Relaxed structures from a DFT study of Sc on Rh's site at the intrinsic stacking fault on (111) in Rh (Fm-3m)

They can include metastable forms and reference structures, such as a clean host or a free molecule. Learned potentials proposed many of the starting structures, and made any amorphous part.

A guest at one site (Rh131Sc), relaxed in r2SCAN:
132
Lattice="8.0634 -4.6554 0 0 9.3109 0 0 0 24.1441" pbc="T T T"
Rh 5.375 -3.103 2.188
Rh 1.344 -0.776 2.189
Rh 4.034 -0.777 2.192
Rh 6.718 -0.775 2.188
Rh 0 1.552 2.189
Rh 2.688 1.552 2.189
Rh 5.377 1.552 2.188
Rh 1.344 3.882 2.192
Rh 4.033 3.88 2.188
Rh 6.717 3.878 2.192
Rh 0 6.206 2.188
Rh 2.688 6.206 2.188
Rh 6.721 -3.88 4.379
Rh 5.376 -1.552 4.384
Rh 2.688 -1.55 4.379
Rh 1.344 0.776 4.39
Rh 4.03 0.775 4.379
Rh 6.72 0.776 4.382
Rh 0.002 3.103 4.379
Rh 2.686 3.103 4.379
Rh 5.375 3.103 4.384
Rh 1.344 5.432 4.384
Rh 4.032 5.431 4.382
Rh 0 7.761 4.379
Rh 6.703 -2.318 6.554
Rh 0.001 0 6.583
Rh 2.687 0 6.583
Rh 5.372 0.004 6.581
Rh 8.062 -0.005 6.581
Rh 1.344 2.327 6.583
Rh 4.049 2.337 6.554
Rh 6.725 2.329 6.581
Rh 2.689 4.65 6.581
Rh 5.38 4.659 6.581
Rh 1.344 6.964 6.554
Rh 4.026 6.985 6.581
Rh 5.376 -3.101 8.771
Rh 8.056 -3.1 8.765
Rh 4.021 -0.77 8.779
Rh 6.718 -0.778 8.771
Rh 2.695 1.556 8.765
Rh 5.375 1.554 8.771
Rh 1.344 3.867 8.779
Rh 4.034 3.878 8.771
Rh 6.73 3.886 8.779
Rh 0.003 6.207 8.771
Rh 2.685 6.207 8.771
Rh 1.344 8.527 8.765
Rh 5.376 -1.552 10.966
Rh 8.055 -1.532 10.965
Sc 1.344 0.776 11.006
Rh 4.053 0.773 10.965
Rh 6.72 0.776 10.965
Rh 2.696 3.123 10.965
Rh 5.375 3.103 10.966
Rh 8.051 3.086 10.965
Rh 1.344 5.432 10.966
Rh 4.032 5.431 10.965
Rh 6.698 5.429 10.965
Rh 2.701 7.742 10.965
Rh 8.033 -3.086 13.188
Rh 4.025 -0.772 13.174
Rh 6.72 -0.773 13.18
Rh 5.378 1.55 13.18
Rh 2.719 1.57 13.188
Rh 8.06 1.551 13.18
Rh 1.344 3.871 13.174
Rh 4.031 3.883 13.18
Rh 6.727 3.884 13.174
Rh 2.691 6.206 13.18
Rh 5.373 6.205 13.18
Rh 1.344 8.499 13.188
Rh 2.693 -1.551 15.376
Rh 5.377 -1.553 15.369
Rh 1.344 0.776 15.355
Rh 4.034 0.77 15.376
Rh 6.72 0.776 15.373
Rh 0.004 3.108 15.376
Rh 2.684 3.108 15.376
Rh 5.374 3.103 15.369
Rh 8.058 3.105 15.376
Rh 1.344 5.433 15.369
Rh 4.032 5.431 15.373
Rh 6.718 5.426 15.376
Rh 4.033 -2.328 17.562
Rh 6.719 -2.327 17.563
Rh 0.002 0.001 17.559
Rh 2.686 0.001 17.559
Rh 5.376 -0.001 17.562
Rh 1.344 2.326 17.559
Rh 4.033 2.328 17.563
Rh 6.718 2.328 17.562
Rh 0.001 4.656 17.562
Rh 2.687 4.656 17.562
Rh 5.375 4.654 17.562
Rh 1.344 6.982 17.563
Rh 5.375 -3.104 19.756
Rh 1.344 -0.776 19.757
Rh 4.031 -0.776 19.756
Rh 6.719 -0.776 19.756
Rh 0 1.552 19.757
Rh 2.687 1.552 19.757
Rh 5.376 1.552 19.756
Rh 1.344 3.879 19.756
Rh 4.032 3.88 19.756
Rh 6.72 3.88 19.756
Rh 0 6.207 19.756
Rh 2.688 6.207 19.756
Rh 6.719 -3.88 21.949
Rh 2.688 -1.552 21.949
Rh 5.375 -1.551 21.949
Rh 1.344 0.776 21.948
Rh 4.032 0.776 21.949
Rh 6.72 0.776 21.948
Rh 0 3.104 21.949
Rh 2.688 3.104 21.949
Rh 5.376 3.104 21.949
Rh 1.344 5.431 21.949
Rh 4.032 5.431 21.948
Rh 0 7.759 21.949
Rh 4.032 -2.327 24.141
Rh 6.72 -2.328 24.141
Rh 0.001 0.001 24.14
Rh 2.687 0.001 24.14
Rh 5.375 0 24.141
Rh 1.344 2.327 24.14
Rh 4.032 2.328 24.141
Rh 6.719 2.328 24.141
Rh 0 4.655 24.141
Rh 2.687 4.655 24.141
Rh 5.376 4.655 24.141
Rh 1.344 6.983 24.141

A guest at one site (Rh131Sc), relaxed in r2SCAN:
132
Lattice="8.0634 -4.6554 0 0 9.3109 0 0 0 24.1441" pbc="T T T"
Rh 5.376 -3.104 2.188
Rh 1.343 -0.775 2.183
Rh 4.032 -0.775 2.183
Rh 6.72 -0.776 2.19
Rh 0 1.551 2.183
Rh 2.688 1.552 2.191
Rh 5.375 1.551 2.183
Rh 1.345 3.88 2.183
Rh 4.031 3.88 2.183
Rh 6.719 3.879 2.19
Rh 0 6.207 2.188
Rh 2.688 6.208 2.19
Rh 6.724 -3.875 4.384
Rh 5.37 -1.55 4.384
Rh 8.05 -1.544 4.357
Rh 1.345 0.777 4.38
Rh 4.031 0.777 4.38
Rh 6.715 0.78 4.384
Rh 2.688 3.102 4.38
Rh 5.39 3.112 4.357
Rh 1.342 5.425 4.384
Rh 4.033 5.425 4.384
Rh 2.688 7.743 4.357
Rh 0.006 7.761 4.384
Rh 6.717 -2.324 6.58
Rh 0.01 0.006 6.59
Rh 2.688 -0.014 6.56
Rh 5.366 0.006 6.59
Rh 8.059 0 6.58
Rh 1.332 2.335 6.56
Rh 4.044 2.335 6.56
Rh 6.722 2.331 6.58
Rh 2.688 4.644 6.59
Rh 5.38 4.656 6.58
Rh 1.346 6.979 6.58
Rh 4.03 6.979 6.58
Rh 5.376 -3.104 8.775
Rh 8.052 -3.102 8.777
Rh 4.036 -0.787 8.777
Rh 6.72 -0.776 8.777
Sc 2.688 1.552 8.804
Rh 5.387 1.553 8.777
Rh 1.337 3.889 8.777
Rh 4.039 3.889 8.777
Rh 6.719 3.879 8.777
Rh 0 6.207 8.775
Rh 2.688 6.208 8.777
Rh 1.339 8.524 8.777
Rh 6.717 -3.878 10.969
Rh 5.376 -1.555 10.969
Rh 2.688 -1.542 10.963
Rh 1.32 0.762 10.993
Rh 4.056 0.762 10.993
Rh 6.722 0.777 10.969
Rh 0.008 3.099 10.963
Rh 2.688 3.132 10.993
Rh 5.367 3.099 10.963
Rh 1.342 5.433 10.969
Rh 4.034 5.433 10.969
Rh 0 7.756 10.969
Rh 5.376 -3.104 13.182
Rh 8.057 -3.099 13.188
Rh 4.031 -0.784 13.188
Rh 6.718 -0.775 13.179
Rh 2.688 1.552 13.17
Rh 5.382 1.556 13.188
Rh 1.337 3.882 13.188
Rh 4.039 3.882 13.188
Rh 6.721 3.881 13.179
Rh 0 6.207 13.182
Rh 2.688 6.205 13.179
Rh 1.345 8.527 13.188
Rh 6.72 -3.878 15.369
Rh 5.375 -1.552 15.369
Rh 8.062 -1.551 15.376
Rh 1.345 0.776 15.368
Rh 4.031 0.776 15.368
Rh 6.719 0.777 15.369
Rh 2.688 3.103 15.368
Rh 5.377 3.104 15.376
Rh 1.343 5.431 15.369
Rh 4.032 5.431 15.369
Rh 0.001 7.759 15.369
Rh 2.688 7.758 15.376
Rh 4.032 -2.327 17.56
Rh 6.72 -2.328 17.56
Rh 0 0 17.559
Rh 2.688 0 17.56
Rh 5.375 0 17.559
Rh 1.344 2.327 17.56
Rh 4.031 2.327 17.56
Rh 6.719 2.327 17.56
Rh 0.001 4.655 17.56
Rh 2.688 4.655 17.559
Rh 5.375 4.655 17.56
Rh 1.344 6.984 17.56
Rh 5.376 -3.104 19.754
Rh 1.344 -0.776 19.755
Rh 4.031 -0.776 19.755
Rh 6.719 -0.776 19.756
Rh 0 1.552 19.755
Rh 2.688 1.552 19.754
Rh 5.376 1.552 19.755
Rh 1.343 3.88 19.755
Rh 4.032 3.88 19.755
Rh 6.72 3.88 19.756
Rh 0 6.207 19.754
Rh 2.688 6.207 19.756
Rh 6.72 -3.879 21.948
Rh 2.688 -1.551 21.947
Rh 5.375 -1.552 21.948
Rh 1.344 0.776 21.945
Rh 4.031 0.776 21.945
Rh 6.719 0.776 21.948
Rh 0 3.103 21.947
Rh 2.688 3.103 21.945
Rh 5.375 3.103 21.947
Rh 1.344 5.431 21.948
Rh 4.032 5.431 21.948
Rh 0 7.759 21.948
Rh 4.032 -2.328 24.138
Rh 6.719 -2.327 24.138
Rh 2.688 0.001 24.139
Rh 5.377 -0.001 24.141
Rh 1.344 2.327 24.139
Rh 4.031 2.327 24.139
Rh 6.72 2.328 24.138
Rh -0.001 4.656 24.138
Rh 2.688 4.657 24.141
Rh 5.376 4.656 24.138
Rh 8.062 4.655 24.141
Rh 1.344 6.983 24.138

A guest at one site (Rh131Sc), relaxed in r2SCAN:
132
Lattice="8.0634 -4.6554 0 0 9.3109 0 0 0 24.1441" pbc="T T T"
Rh 5.36 -3.095 2.162
Rh 1.343 -0.775 2.185
Rh 4.027 -0.771 2.189
Rh 6.717 -0.782 2.189
Rh 0 1.551 2.185
Rh 2.703 1.561 2.162
Rh 5.382 1.553 2.189
Rh 1.346 3.873 2.189
Rh 4.036 3.885 2.189
Rh 6.72 3.88 2.185
Rh 0 6.19 2.162
Rh 2.681 6.208 2.189
Rh 6.707 -3.872 4.36
Rh 5.372 -1.552 4.382
Rh 2.678 -1.546 4.392
Rh 1.356 0.783 4.36
Rh 4.033 0.779 4.382
Rh 6.721 0.773 4.382
Rh 0 3.093 4.392
Rh 2.691 3.103 4.382
Rh 5.385 3.109 4.392
Rh 1.342 5.428 4.382
Rh 4.03 5.434 4.382
Rh 0 7.745 4.36
Rh 4.031 -2.327 6.584
Rh 6.712 -2.315 6.585
Sc 0 0 6.578
Rh 2.702 0 6.585
Rh 5.376 0 6.584
Rh 1.352 2.34 6.585
Rh 4.032 2.328 6.584
Rh 6.713 2.315 6.585
Rh 0 4.655 6.584
Rh 2.688 4.655 6.584
Rh 5.361 4.656 6.585
Rh 1.351 6.97 6.585
Rh 5.384 -3.108 8.77
Rh 1.35 -0.78 8.803
Rh 4.033 -0.78 8.78
Rh 6.722 -0.773 8.78
Rh 2.679 1.547 8.77
Rh 0 1.559 8.803
Rh 5.372 1.553 8.78
Rh 1.341 3.882 8.78
Rh 4.031 3.876 8.78
Rh 6.713 3.876 8.803
Rh 0 6.217 8.77
Rh 2.692 6.208 8.78
Rh 6.718 -3.879 10.975
Rh 2.702 -1.56 11
Rh 5.381 -1.552 10.967
Rh 1.346 0.777 10.975
Rh 4.029 0.772 10.967
Rh 6.717 0.78 10.967
Rh 0 3.12 11
Rh 2.683 3.103 10.967
Rh 5.362 3.096 11
Rh 1.346 5.436 10.967
Rh 4.034 5.427 10.967
Rh 0 7.757 10.975
Rh 5.372 -3.102 13.182
Rh 1.345 -0.777 13.18
Rh 4.032 -0.775 13.183
Rh 6.719 -0.776 13.183
Rh 0 1.553 13.18
Rh 2.691 1.554 13.182
Rh 5.376 1.551 13.183
Rh 1.345 3.88 13.183
Rh 4.031 3.88 13.183
Rh 6.718 3.879 13.18
Rh 0 6.204 13.182
Rh 2.688 6.206 13.183
Rh 6.72 -3.88 15.367
Rh 2.689 -1.552 15.371
Rh 5.377 -1.552 15.369
Rh 1.344 0.776 15.367
Rh 4.031 0.775 15.369
Rh 6.719 0.777 15.369
Rh 0 3.105 15.371
Rh 2.686 3.104 15.369
Rh 5.375 3.103 15.371
Rh 1.345 5.433 15.369
Rh 4.032 5.43 15.369
Rh 0 7.759 15.367
Rh 4.031 -2.328 17.56
Rh 6.719 -2.328 17.558
Rh 0 0 17.555
Rh 2.687 0.001 17.558
Rh 5.376 0 17.557
Rh 1.344 2.327 17.558
Rh 4.032 2.328 17.56
Rh 6.72 2.328 17.558
Rh 0 4.655 17.56
Rh 2.688 4.655 17.557
Rh 5.376 4.656 17.558
Rh 1.343 6.983 17.558
Rh 5.376 -3.104 19.753
Rh 1.343 -0.776 19.751
Rh 4.032 -0.776 19.753
Rh 6.719 -0.776 19.753
Rh 0 1.551 19.751
Rh 2.688 1.552 19.753
Rh 5.376 1.552 19.753
Rh 1.344 3.879 19.753
Rh 4.032 3.88 19.753
Rh 6.72 3.88 19.751
Rh 0 6.208 19.753
Rh 2.688 6.207 19.753
Rh 6.72 -3.88 21.945
Rh 2.689 -1.552 21.947
Rh 5.375 -1.551 21.944
Rh 1.343 0.776 21.945
Rh 4.033 0.776 21.944
Rh 6.72 0.775 21.944
Rh 0 3.105 21.947
Rh 2.689 3.104 21.944
Rh 5.375 3.103 21.947
Rh 1.344 5.43 21.944
Rh 4.031 5.432 21.944
Rh 0 7.76 21.945
Rh 4.032 -2.328 24.14
Rh 6.72 -2.328 24.132
Rh 0 0 24.142
Rh 2.687 -0.001 24.132
Rh 5.376 0 24.138
Rh 1.343 2.328 24.132
Rh 4.032 2.328 24.14
Rh 6.719 2.328 24.132
Rh 0 4.655 24.14
Rh 2.688 4.655 24.138
Rh 5.376 4.655 24.132
Rh 1.344 6.984 24.132

A guest at one site (Rh131Sc), relaxed in r2SCAN:
132
Lattice="8.0634 -4.6554 0 0 9.3109 0 0 0 24.1441" pbc="T T T"
Rh 0.01 0.006 0.003
Rh 5.366 0.006 0.003
Rh 2.688 4.644 0.003
Rh 5.376 -3.104 2.192
Rh 8.049 -3.104 2.192
Rh 4.039 -0.788 2.192
Rh 6.72 -0.776 2.192
Sc 2.688 1.552 2.193
Rh 5.39 1.552 2.192
Rh 1.337 3.892 2.192
Rh 4.039 3.892 2.192
Rh 6.719 3.879 2.192
Rh 0 6.207 2.192
Rh 2.688 6.207 2.192
Rh 1.337 8.523 2.192
Rh 5.38 -1.552 4.391
Rh 2.688 -1.541 4.382
Rh 1.332 0.769 4.413
Rh 4.044 0.769 4.413
Rh 6.722 0.772 4.391
Rh 0.01 3.098 4.382
Rh 2.688 3.117 4.413
Rh 5.366 3.098 4.382
Rh 8.059 3.103 4.391
Rh 1.346 5.435 4.391
Rh 4.03 5.435 4.391
Rh 6.717 5.428 4.391
Rh 4.034 -2.321 6.587
Rh 6.724 -2.333 6.587
Rh 2.688 0 6.591
Rh 5.39 -0.008 6.616
Rh 1.344 2.328 6.591
Rh 4.031 2.328 6.591
Rh 6.715 2.322 6.587
Rh 8.049 4.647 6.616
Rh 0.007 4.654 6.587
Rh 2.688 4.672 6.616
Rh 5.369 4.654 6.587
Rh 1.342 6.99 6.587
Rh 5.376 -3.104 8.781
Rh 1.345 -0.776 8.786
Rh 4.031 -0.776 8.786
Rh 6.72 -0.776 8.779
Rh 0 1.553 8.786
Rh 2.688 1.552 8.777
Rh 5.375 1.553 8.786
Rh 1.343 3.879 8.786
Rh 4.032 3.879 8.786
Rh 6.719 3.879 8.779
Rh 0 6.207 8.781
Rh 2.688 6.208 8.779
Rh 6.719 -3.879 10.971
Rh 2.688 -1.552 10.966
Rh 5.376 -1.552 10.971
Rh 1.344 0.776 10.969
Rh 4.031 0.776 10.969
Rh 6.72 0.776 10.971
Rh 0 3.104 10.966
Rh 2.688 3.103 10.969
Rh 5.376 3.104 10.966
Rh 1.344 5.432 10.971
Rh 4.032 5.432 10.971
Rh 0 7.759 10.971
Rh 5.376 -3.104 13.175
Rh 1.344 -0.776 13.177
Rh 4.032 -0.776 13.177
Rh 6.719 -0.776 13.178
Rh 0 1.552 13.177
Rh 2.688 1.552 13.173
Rh 5.376 1.552 13.177
Rh 1.344 3.88 13.177
Rh 4.032 3.88 13.177
Rh 6.72 3.88 13.178
Rh 0 6.207 13.175
Rh 2.688 6.207 13.178
Rh 6.719 -3.88 15.365
Rh 2.688 -1.552 15.363
Rh 5.376 -1.552 15.365
Rh 1.345 0.776 15.361
Rh 4.031 0.776 15.361
Rh 6.72 0.776 15.365
Rh 0 3.104 15.363
Rh 2.688 3.103 15.361
Rh 5.376 3.104 15.363
Rh 1.344 5.432 15.365
Rh 4.031 5.432 15.365
Rh 0 7.759 15.365
Rh 4.032 -2.328 17.552
Rh 6.719 -2.327 17.552
Rh 0 0 17.555
Rh 2.688 0 17.552
Rh 5.376 0 17.555
Rh 1.344 2.328 17.552
Rh 4.032 2.328 17.552
Rh 6.72 2.328 17.552
Rh -0.001 4.656 17.552
Rh 2.688 4.656 17.555
Rh 5.376 4.656 17.552
Rh 1.344 6.983 17.552
Rh 5.376 -3.104 19.748
Rh 1.344 -0.776 19.744
Rh 4.032 -0.776 19.744
Rh 0 1.551 19.744
Rh 5.375 1.551 19.744
Rh 1.344 3.88 19.744
Rh 4.031 3.88 19.744
Rh 0 6.207 19.748
Rh 6.719 -0.776 19.751
Rh 2.688 1.552 19.753
Rh 6.72 3.88 19.751
Rh 2.688 6.207 19.751
Rh 6.724 -3.875 21.945
Rh 5.369 -1.55 21.945
Rh 8.048 -1.543 21.917
Rh 1.345 0.777 21.941
Rh 4.031 0.777 21.941
Rh 6.715 0.781 21.945
Rh 2.688 3.102 21.941
Rh 5.391 3.112 21.917
Rh 1.342 5.425 21.945
Rh 4.034 5.425 21.945
Rh 2.688 7.742 21.917
Rh 0.007 7.761 21.945
Rh 6.718 -2.324 24.138
Rh 2.688 -0.013 24.117
Rh 8.06 0 24.138
Rh 1.332 2.334 24.117
Rh 4.043 2.334 24.117
Rh 6.721 2.331 24.138
Rh 5.379 4.655 24.138
Rh 1.346 6.98 24.138
Rh 4.03 6.98 24.138

A guest at one site (Rh131Sc), relaxed in r2SCAN:
132
Lattice="8.0634 -4.6554 0 0 9.3109 0 0 0 24.1441" pbc="T T T"
Rh 4.032 -2.328 -0.002
Rh 6.712 -2.315 -0.002
Sc 0 0 -0.002
Rh 2.702 0 -0.002
Rh 5.376 0 -0.002
Rh 1.351 2.34 -0.002
Rh 4.032 2.328 -0.002
Rh 6.712 2.315 -0.002
Rh 0 4.655 -0.002
Rh 2.688 4.655 -0.002
Rh 5.361 4.655 -0.002
Rh 1.351 6.971 -0.002
Rh 5.385 -3.109 2.187
Rh 1.355 -0.782 2.218
Rh 4.033 -0.779 2.197
Rh 6.722 -0.773 2.197
Rh 2.678 1.546 2.187
Rh 0 1.564 2.218
Rh 5.372 1.552 2.197
Rh 1.342 3.882 2.197
Rh 4.03 3.876 2.197
Rh 6.709 3.873 2.218
Rh 0 6.218 2.187
Rh 2.692 6.208 2.197
Rh 6.72 -3.88 4.394
Rh 2.704 -1.561 4.418
Rh 5.382 -1.554 4.39
Rh 1.344 0.776 4.394
Rh 4.027 0.771 4.39
Rh 6.718 0.783 4.39
Rh 0 3.123 4.418
Rh 2.681 3.102 4.39
Rh 5.359 3.094 4.418
Rh 1.346 5.438 4.39
Rh 4.037 5.426 4.39
Rh 0 7.759 4.394
Rh 4.031 -2.327 6.587
Rh 6.719 -2.328 6.594
Rh 0 0 6.585
Rh 2.687 0 6.594
Rh 5.376 0 6.589
Rh 1.344 2.327 6.594
Rh 4.032 2.328 6.587
Rh 6.72 2.328 6.594
Rh 0 4.655 6.587
Rh 2.688 4.655 6.589
Rh 5.376 4.656 6.594
Rh 1.343 6.983 6.594
Rh 5.374 -3.103 8.777
Rh 1.343 -0.776 8.78
Rh 4.033 -0.776 8.781
Rh 6.719 -0.775 8.781
Rh 0 1.551 8.78
Rh 2.69 1.553 8.777
Rh 5.375 1.551 8.781
Rh 1.344 3.88 8.781
Rh 4.031 3.879 8.781
Rh 6.72 3.88 8.78
Rh 0 6.205 8.777
Rh 2.689 6.207 8.781
Rh 6.72 -3.88 10.967
Rh 2.687 -1.551 10.967
Rh 5.376 -1.552 10.966
Rh 1.343 0.776 10.967
Rh 4.031 0.776 10.966
Rh 6.72 0.776 10.966
Rh 0 3.103 10.967
Rh 2.688 3.103 10.966
Rh 5.376 3.104 10.967
Rh 1.344 5.432 10.966
Rh 4.032 5.431 10.966
Rh 0 7.76 10.967
Rh 5.376 -3.104 13.174
Rh 1.343 -0.776 13.173
Rh 4.031 -0.776 13.175
Rh 6.72 -0.776 13.175
Rh 0 1.551 13.173
Rh 2.687 1.551 13.174
Rh 5.376 1.552 13.175
Rh 1.344 3.879 13.175
Rh 4.032 3.879 13.175
Rh 6.72 3.88 13.173
Rh 0 6.208 13.174
Rh 2.688 6.207 13.175
Rh 6.72 -3.88 15.361
Rh 2.69 -1.553 15.364
Rh 5.375 -1.551 15.36
Rh 1.343 0.776 15.361
Rh 4.033 0.776 15.36
Rh 6.719 0.775 15.36
Rh 0 3.106 15.364
Rh 2.689 3.104 15.36
Rh 5.374 3.103 15.364
Rh 1.344 5.43 15.36
Rh 4.031 5.432 15.36
Rh 0 7.76 15.361
Rh 6.72 -2.328 17.547
Rh 2.687 0 17.547
Rh 1.343 2.328 17.547
Rh 6.719 2.328 17.547
Rh 5.376 4.655 17.547
Rh 1.344 6.984 17.547
Rh 4.032 -2.328 17.554
Rh 0 0 17.556
Rh 5.376 0 17.552
Rh 4.031 2.327 17.554
Rh 0 4.656 17.554
Rh 2.688 4.655 17.552
Rh 5.359 -3.094 19.723
Rh 1.344 -0.776 19.747
Rh 0 1.551 19.747
Rh 2.704 1.561 19.723
Rh 6.72 3.88 19.747
Rh 0 6.188 19.723
Rh 4.027 -0.771 19.751
Rh 6.718 -0.783 19.751
Rh 5.382 1.554 19.751
Rh 1.346 3.873 19.751
Rh 4.037 3.884 19.751
Rh 2.681 6.209 19.751
Rh 6.709 -3.873 21.923
Rh 5.372 -1.552 21.944
Rh 1.355 0.782 21.923
Rh 4.033 0.779 21.944
Rh 6.722 0.773 21.944
Rh 2.692 3.103 21.944
Rh 1.342 5.428 21.944
Rh 4.03 5.435 21.944
Rh 0 7.747 21.923
Rh 2.678 -1.546 21.954
Rh 0 3.092 21.954
Rh 5.385 3.109 21.954
